Relaxed structures from a DFT study of gaseous SeMe(NCO); name: (isocyanato)(methyl)selenium

They can include metastable forms and fragments. An ion may have rearranged or come apart. Learned potentials proposed many of the starting structures.

The neutral form of SeMe(NCO) (2 C, 3 H, 1 N, 1 O and 1 Se atoms, singlet), relaxed in ωB97X-D3(BJ):
8
pbc="F F F"
Se 0.686 -0.898 -0.259
C 0.137 0.482 -1.486
H -0.946 0.482 -1.585
H 0.597 0.232 -2.444
H 0.5 1.449 -1.144
O -0.442 -0.932 3.426
C -0.305 -0.614 2.312
N -0.227 -0.202 1.18

The cation of SeMe(NCO) (2 C, 3 H, 1 N, 1 O and 1 Se atoms, charge +1, doublet), relaxed in ωB97X-D3(BJ):
8
pbc="F F F"
Se 0.358 -0.934 -0.407
C 0.044 0.646 -1.434
H -1.01 0.912 -1.336
H 0.298 0.401 -2.466
H 0.687 1.436 -1.043
O -0.156 -1.317 3.291
C -0.113 -0.87 2.244
N -0.108 -0.274 1.152

The anion of SeMe(NCO) (2 C, 3 H, 1 N, 1 O and 1 Se atoms, charge -1, doublet), relaxed in ωB97X-D3(BJ):
8
pbc="F F F"
Se 1.134 -0.814 -0.499
C 0.132 0.517 -1.49
H -0.916 0.225 -1.527
H 0.542 0.581 -2.501
H 0.217 1.48 -0.989
O -0.148 -1.246 3.365
C -0.368 -0.662 2.329
N -0.593 -0.081 1.312
